Relaxed crystal structures

ThBi3 (Pm-3m), relaxed in r2SCAN+rVV10:
{"group": "Pm-3m", "cell": {"a": 4.925}, "sites": [["Th", "1a", 0, 0, 0], ["Bi", "3c", 0, 0.5, 0.5]]}

ThPb3 (Pm-3m), relaxed in r2SCAN+rVV10:
{"group": "Pm-3m", "cell": {"a": 4.864}, "sites": [["Th", "1a", 0, 0, 0], ["Pb", "3c", 0, 0.5, 0.5]]}

ThIr3 (R-3m), relaxed in r2SCAN+rVV10:
{"group": "R-3m", "cell": {"a": 5.325, "c": 26.537}, "sites": [["Th", "3a", 0, 0, 0], ["Th", "6c", 0, 0, 0.1386], ["Ir", "3b", 0, 0, 0.5], ["Ir", "6c", 0, 0, 0.3332], ["Ir", "18h", 0.5002, 0.4998, 0.0817]]}

ThZr3 (Pm-3m), relaxed in r2SCAN+rVV10:
{"group": "Pm-3m", "cell": {"a": 4.639}, "sites": [["Th", "1a", 0, 0, 0], ["Zr", "3c", 0, 0.5, 0.5]]}

HfZr3 (Pm-3m), relaxed in r2SCAN+rVV10:
{"group": "Pm-3m", "cell": {"a": 4.505}, "sites": [["Hf", "1a", 0, 0, 0], ["Zr", "3c", 0, 0.5, 0.5]]}

La3Th (Pm-3m), relaxed in r2SCAN+rVV10:
{"group": "Pm-3m", "cell": {"a": 5.14}, "sites": [["Th", "1a", 0, 0, 0], ["La", "3c", 0, 0.5, 0.5]]}

La3Th (I4/mmm), relaxed in r2SCAN+rVV10:
{"group": "I4/mmm", "cell": {"a": 5.141, "c": 10.294}, "sites": [["Th", "2a", 0, 0, 0], ["La", "2b", 0, 0, 0.5], ["La", "4d", 0, 0.5, 0.25]]}

Lu3Th (Pm-3m), relaxed in r2SCAN:
{"group": "Pm-3m", "cell": {"a": 4.93}, "sites": [["Th", "1a", 0, 0, 0], ["Lu", "3c", 0, 0.5, 0.5]]}

La3Th (I4/mcm), relaxed in r2SCAN+rVV10:
{"group": "I4/mcm", "cell": {"a": 7.315, "c": 10.229}, "sites": [["Th", "4b", 0, 0.5, 0.25], ["La", "4a", 0, 0, 0.25], ["La", "8h", 0.2305, 0.7305, 0]]}

La3Th (Pm-3m), relaxed in PBEsol:
{"group": "Pm-3m", "cell": {"a": 5.057}, "sites": [["La", "3c", 0, 0.5, 0.5], ["Th", "1a", 0, 0, 0]]}

La3Th (P4/mmm), relaxed in r2SCAN+rVV10:
{"group": "P4/mmm", "cell": {"a": 3.577, "c": 10.792}, "sites": [["Th", "1a", 0, 0, 0], ["La", "1b", 0, 0, 0.5], ["La", "2h", 0.5, 0.5, 0.2302]]}

La3Th (Pm-3n), relaxed in r2SCAN+rVV10:
{"group": "Pm-3n", "cell": {"a": 6.489}, "sites": [["Th", "2a", 0, 0, 0], ["La", "6c", 0.25, 0, 0.5]]}

La3Th (Pmmm), relaxed in r2SCAN:
{"group": "Pmmm", "cell": {"a": 3.613, "b": 7.246, "c": 10.834}, "sites": [["La", "2m", 0, 0.2228, 0], ["La", "2s", 0.5, 0, 0.2782], ["La", "2t", 0.5, 0.5, 0.2623], ["Th", "2n", 0, 0.257, 0.5]]}

La3Th (P63/mmc), relaxed in r2SCAN+rVV10:
{"group": "P6_3/mmc", "cell": {"a": 7.348, "c": 5.971}, "sites": [["Th", "2c", "1/3", "2/3", 0.25], ["La", "6h", 0.8294, 0.6588, 0.25]]}

La3Th (I4/mmm), relaxed in PBEsol:
{"group": "I4/mmm", "cell": {"a": 5.067, "c": 20.203}, "sites": [["Th", "4e", 0, 0, 0.1243], ["La", "4c", 0, 0.5, 0], ["La", "4d", 0, 0.5, 0.25], ["La", "4e", 0, 0, 0.3743]]}

La3Th (P21/m), relaxed in r2SCAN+rVV10:
{"group": "P2_1/m", "cell": {"a": 7.303, "b": 6, "c": 7.321, "beta": 120.06}, "sites": [["La", "2e", 0.132, 0.25, 0.3086], ["La", "2e", 0.2115, 0.25, 0.8403], ["La", "2e", 0.6637, 0.25, 0.8331], ["Th", "2e", 0.661, 0.25, 0.3775]]}
